Relaxed surfaces of NaBa2Y3Ag3Te9 (Cmcm)

Miller indices refer to the conventional cell with roughly a = 13.1 Å, b = 14.9 Å, c = 11.3 Å. A slab's termination, or an adsorbate's site, needn't be the most stable one. Unless it was free, the lattice is the bulk crystal's, which may come from another functional.

A (010) slab (12 Ag, 8 Ba, 4 Na, 36 Te and 12 Y atoms), relaxed in PBEsol:
72
Lattice="11.2278 0 0 0 12.9974 0 0 0 30.6153" pbc="T T F"
Ba 2.807 4.244 8.373
Ba 2.807 8.753 8.373
Na 2.807 0 9.075
Te 0.509 6.499 9.413
Te 5.105 6.499 9.413
Te 0.543 2.147 9.515
Te 5.071 2.147 9.515
Te 0.543 10.851 9.515
Te 5.071 10.851 9.515
Te 8.421 0 10.28
Te 8.421 4.34 10.278
Te 8.421 8.657 10.278
Ag 2.807 6.499 10.947
Ag 2.807 2.284 11.166
Ag 2.807 10.713 11.166
Y 5.723 0 11.634
Y 11.119 0 11.634
Y 5.689 4.317 11.61
Y 11.153 4.317 11.61
Y 5.689 8.681 11.61
Y 11.153 8.681 11.61
Ag 8.421 2.167 12.006
Ag 8.421 6.499 12.012
Ag 8.421 10.83 12.006
Te 2.807 0 12.731
Te 2.807 4.491 12.804
Te 2.807 8.506 12.804
Te 6.205 2.163 13.709
Te 10.637 2.163 13.709
Te 6.215 6.499 13.681
Te 10.626 6.499 13.681
Te 6.205 10.835 13.709
Te 10.637 10.835 13.709
Na 8.421 0 14.971
Ba 2.807 2.214 15.334
Ba 8.421 4.285 15.282
Ba 8.421 8.713 15.282
Ba 2.807 10.783 15.334
Na 2.807 6.499 15.645
Te 0.602 0 16.935
Te 5.012 0 16.935
Te 0.591 4.336 16.906
Te 5.023 4.336 16.906
Te 0.591 8.661 16.906
Te 5.023 8.661 16.906
Te 8.421 2.008 17.811
Te 8.421 10.99 17.811
Te 8.421 6.499 17.884
Ag 2.807 0 18.603
Ag 2.807 4.331 18.609
Ag 2.807 8.666 18.609
Y 0.075 2.182 19.005
Y 5.539 2.182 19.005
Y 0.109 6.499 18.981
Y 5.505 6.499 18.981
Y 0.075 10.815 19.005
Y 5.539 10.815 19.005
Ag 8.421 4.214 19.449
Ag 8.421 8.783 19.449
Ag 8.421 0 19.668
Te 2.807 2.158 20.337
Te 2.807 6.499 20.336
Te 2.807 10.839 20.337
Te 6.157 4.352 21.101
Te 10.685 4.352 21.101
Te 6.157 8.645 21.101
Te 10.685 8.645 21.101
Te 6.123 0 21.203
Te 10.719 0 21.203
Na 8.421 6.499 21.54
Ba 8.421 2.255 22.243
Ba 8.421 10.743 22.243

A (011) slab (18 Ag, 12 Ba, 6 Na, 54 Te and 18 Y atoms), relaxed in PBEsol:
108
Lattice="12.9974 0 0 0 18.6801 0 0 0 29.9917" pbc="T T F"
Ag 0 1.507 8.333
Ag 4.269 1.365 8.463
Ag 8.729 1.365 8.463
Te 6.499 18.584 8.684
Te 4.254 4.022 8.839
Te 8.743 4.022 8.839
Te 2.057 18.566 8.813
Te 10.94 18.566 8.813
Te 0 4.069 8.907
Te 6.499 13.972 9.572
Te 2.188 13.936 9.671
Te 10.81 13.936 9.671
Te 6.499 9.855 10.306
Y 6.499 2.586 10.402
Y 2.137 2.535 10.51
Y 10.861 2.535 10.51
Y 0 12.045 10.61
Y 4.354 12.016 10.59
Y 8.643 12.016 10.59
Ba 4.278 16.663 10.56
Ba 8.719 16.663 10.56
Ba 4.25 7.3 10.678
Ba 8.747 7.3 10.678
Na 0 16.44 10.658
Te 2.169 9.94 10.839
Te 10.829 9.94 10.839
Na 0 7.728 11.027
Te 1.991 5.257 12.028
Te 11.007 5.257 12.028
Te 6.499 5.191 12.056
Te 0 1.156 12.293
Te 4.362 1.282 12.252
Te 8.636 1.282 12.252
Ag 6.499 14.125 12.304
Ag 2.266 13.972 12.441
Ag 10.732 13.972 12.441
Ag 4.209 3.93 13.016
Ag 8.788 3.93 13.016
Ag 0 3.724 13.122
Te 2.165 16.615 13.278
Te 10.833 16.615 13.278
Te 6.499 16.673 13.277
Te 4.486 12.612 13.482
Te 8.512 12.612 13.482
Te 0 12.672 13.472
Te 0 8.001 14.166
Te 4.345 7.996 14.186
Te 8.652 7.996 14.186
Na 6.499 1.522 14.755
Ba 2.237 1.333 15.003
Ba 10.761 1.333 15.003
Y 2.175 5.966 14.996
Y 6.499 5.966 14.996
Y 10.822 5.966 14.996
Ba 2.237 10.599 14.989
Ba 10.761 10.599 14.989
Y 0 15.306 14.996
Y 4.342 15.306 14.996
Y 8.655 15.306 14.996
Na 6.499 10.41 15.237
Te 0 3.93 15.825
Te 4.345 3.936 15.806
Te 8.652 3.936 15.806
Te 0 17.939 16.519
Te 4.486 17.999 16.51
Te 8.512 17.999 16.51
Te 6.499 13.939 16.715
Te 2.165 13.997 16.714
Te 10.833 13.997 16.714
Ag 0 8.208 16.87
Ag 4.209 8.001 16.976
Ag 8.788 8.001 16.976
Ag 2.266 16.64 17.55
Ag 10.732 16.64 17.55
Te 4.362 10.65 17.74
Te 8.636 10.65 17.74
Te 0 10.776 17.698
Ag 6.499 16.487 17.688
Te 6.499 6.741 17.936
Te 1.991 6.675 17.964
Te 11.007 6.675 17.964
Na 0 4.204 18.964
Te 2.169 1.992 19.153
Te 10.829 1.992 19.153
Ba 4.25 4.632 19.314
Ba 8.747 4.632 19.314
Na 0 14.172 19.334
Ba 4.278 13.948 19.432
Ba 8.719 13.948 19.432
Y 0 18.567 19.381
Y 4.354 18.596 19.402
Y 8.643 18.596 19.402
Y 2.137 9.396 19.482
Y 10.861 9.396 19.482
Y 6.499 9.345 19.589
Te 6.499 2.077 19.686
Te 2.188 16.676 20.321
Te 10.81 16.676 20.321
Te 6.499 16.64 20.419
Te 0 7.862 21.084
Te 4.254 7.91 21.153
Te 8.743 7.91 21.153
Te 2.057 12.045 21.179
Te 10.94 12.045 21.179
Te 6.499 12.028 21.308
Ag 4.269 10.567 21.529
Ag 8.729 10.567 21.529
Ag 0 10.424 21.659

A (110) slab (12 Ag, 8 Ba, 4 Na, 36 Te and 12 Y atoms), relaxed in PBEsol with the first 42 atoms held:
72
Lattice="9.8972 0 0 0 11.2278 0 0 0 34.8659" pbc="T T F"
Te 1.21 6.205 12.353
Te 1.21 10.636 12.353
Y 4.211 0 12.623
Y 4.211 5.614 12.623
Te 7.24 0.552 12.851
Te 7.24 5.062 12.851
Ba 9.859 2.807 13.513
Te 3.353 2.807 13.565
Ag 6.089 2.807 13.853
Ag 5.171 8.421 14.652
Te 7.907 8.421 14.94
Ba 1.401 8.421 14.992
Te 4.02 6.166 15.654
Te 4.02 10.676 15.654
Y 7.048 0 15.882
Y 7.048 5.614 15.882
Te 0.153 0.591 16.152
Te 0.153 5.022 16.152
Te 5.997 2.807 16.602
Na 2.518 2.807 16.962
Ag 8.709 2.807 17.163
Ag 8.089 8.421 17.703
Ba 4.315 8.421 18.34
Te 0.895 8.421 18.375
Te 6.903 6.205 18.892
Te 6.903 10.636 18.892
Y 0 0 19.154
Y 0 5.614 19.154
Te 2.995 0.591 19.416
Te 2.995 5.022 19.416
Te 9.002 2.807 19.933
Ba 5.582 2.807 19.968
Ag 1.808 2.807 20.605
Ag 1.188 8.421 21.145
Na 7.38 8.421 21.346
Te 3.9 8.421 21.705
Te 9.744 6.205 22.156
Te 9.744 10.636 22.156
Y 2.849 0 22.426
Y 2.849 5.614 22.426
Te 5.877 0.552 22.654
Te 5.877 5.062 22.654
Te 2.278 8.421 8.38
Ag 9.486 8.421 8.545
Ba 5.709 8.421 8.708
Te 8.239 6.094 8.924
Te 8.239 10.748 8.924
Y 1.28 5.698 9.492
Y 1.28 11.144 9.492
Te 4.297 0.565 9.609
Te 4.297 5.049 9.609
Te 0.501 2.807 9.91
Ba 6.938 2.807 10.096
Ag 3.146 2.807 10.799
Ag 2.498 8.421 11.18
Na 8.624 8.421 11.596
Te 5.216 8.421 11.926
Ba 8.529 2.807 23.333
Te 2.023 2.807 23.352
Ag 4.783 2.807 23.791
Ag 3.916 8.421 24.491
Ba 0.088 8.421 24.866
Te 6.593 8.421 25.064
Te 2.71 6.177 25.446
Te 2.71 10.665 25.446
Y 5.7 0.07 25.537
Y 5.7 5.544 25.537
Te 8.608 0.585 26.085
Te 8.608 5.029 26.085
Na 1.083 2.807 26.434
Te 4.528 2.807 26.551
Ag 7.196 2.807 26.643

A (130) slab (18 Ag, 12 Ba, 6 Na, 54 Te and 18 Y atoms), relaxed in PBEsol with the first 60 atoms held:
108
Lattice="11.2278 0 0 0 20.8763 0 0 0 31.9596" pbc="T T F"
Ag 8.421 2.278 12.431
Te 2.807 4.641 12.441
Te 6.166 6.832 12.532
Te 10.676 6.832 12.532
Ba 2.807 11.42 12.547
Y 0 0 12.862
Y 5.614 0 12.862
Ba 8.421 9.456 13.178
Te 0.552 14.044 13.193
Te 5.062 14.044 13.193
Te 8.421 16.235 13.284
Ag 2.807 18.598 13.294
Te 2.807 0.424 13.97
Te 6.205 2.767 14.038
Te 10.636 2.767 14.038
Ag 8.421 18.892 14.062
Na 2.807 7.545 14.393
Y 0 16.825 14.414
Y 5.614 16.825 14.414
Ag 2.807 14.59 14.618
Te 8.421 12.474 14.724
Ba 8.421 5.311 14.765
Te 0.591 10.013 14.787
Te 5.022 10.013 14.787
Ba 2.807 3.428 15.608
Te 2.807 17.14 15.649
Te 6.205 19.602 15.585
Te 10.636 19.602 15.585
Ag 8.421 15.025 15.755
Na 8.421 1.194 15.98
Y 0 12.79 15.959
Y 5.614 12.79 15.959
Te 0.591 5.971 16.335
Te 5.022 5.971 16.335
Ag 2.807 10.722 16.31
Te 8.421 8.314 16.402
Ag 8.421 11.016 17.078
Te 2.807 13.38 17.088
Te 6.166 15.57 17.179
Te 10.676 15.57 17.179
Ba 2.807 20.159 17.195
Y 0 8.738 17.51
Y 5.614 8.738 17.51
Te 0.552 1.906 17.841
Te 5.062 1.906 17.841
Ba 8.421 18.194 17.825
Te 8.421 4.097 17.931
Ag 2.807 6.46 17.942
Te 2.807 9.162 18.618
Ag 8.421 6.754 18.71
Te 6.205 11.505 18.685
Te 10.636 11.505 18.685
Na 2.807 16.283 19.04
Y 0 4.687 19.061
Y 5.614 4.687 19.061
Ag 2.807 2.451 19.265
Te 8.421 0.336 19.371
Ba 8.421 14.049 19.412
Te 0.591 18.751 19.435
Te 5.022 18.751 19.435
Ba 2.807 3.011 8.272
Te 8.421 7.569 8.546
Te 0.529 5.404 8.609
Te 5.085 5.404 8.609
Ag 8.421 9.965 9.727
Y 5.723 8.101 9.929
Y 11.119 8.101 9.929
Ag 2.807 6.017 10.013
Te 0.577 1.294 10.126
Te 5.037 1.294 10.126
Te 8.421 3.606 10.051
Na 2.807 19.969 10.409
Te 2.807 8.715 10.502
Te 6.16 10.943 10.835
Te 10.682 10.943 10.835
Ag 8.421 6.23 11.004
Y 5.663 4.067 11.31
Y 11.179 4.067 11.31
Ba 2.807 15.706 11.301
Na 8.421 13.101 11.594
Ag 2.807 2 11.656
Te 0.569 18.104 11.676
Te 5.045 18.104 11.676
Te 8.421 20.444 11.721
Na 8.421 9.671 19.968
Ba 2.807 12.252 20.152
Te 2.807 5.027 20.289
Te 6.177 7.462 20.25
Te 10.664 7.462 20.25
Ag 8.421 2.878 20.405
Y 0.053 0.624 20.601
Y 5.561 0.624 20.601
Ag 2.807 19.389 21.032
Te 0.494 14.538 21.154
Te 5.12 14.538 21.154
Te 8.421 16.929 21.233
Ag 8.421 19.66 21.679
Te 2.807 1.207 21.75
Te 6.153 3.421 21.882
Te 10.688 3.421 21.882
Y 0.123 17.409 21.971
Y 5.491 17.409 21.971
Ba 8.421 5.903 22.1
Ag 2.807 15.543 22.08
Te 6.169 20.112 23.251
Te 10.672 20.112 23.251
Te 2.807 17.891 23.378
Ba 8.421 1.565 23.667
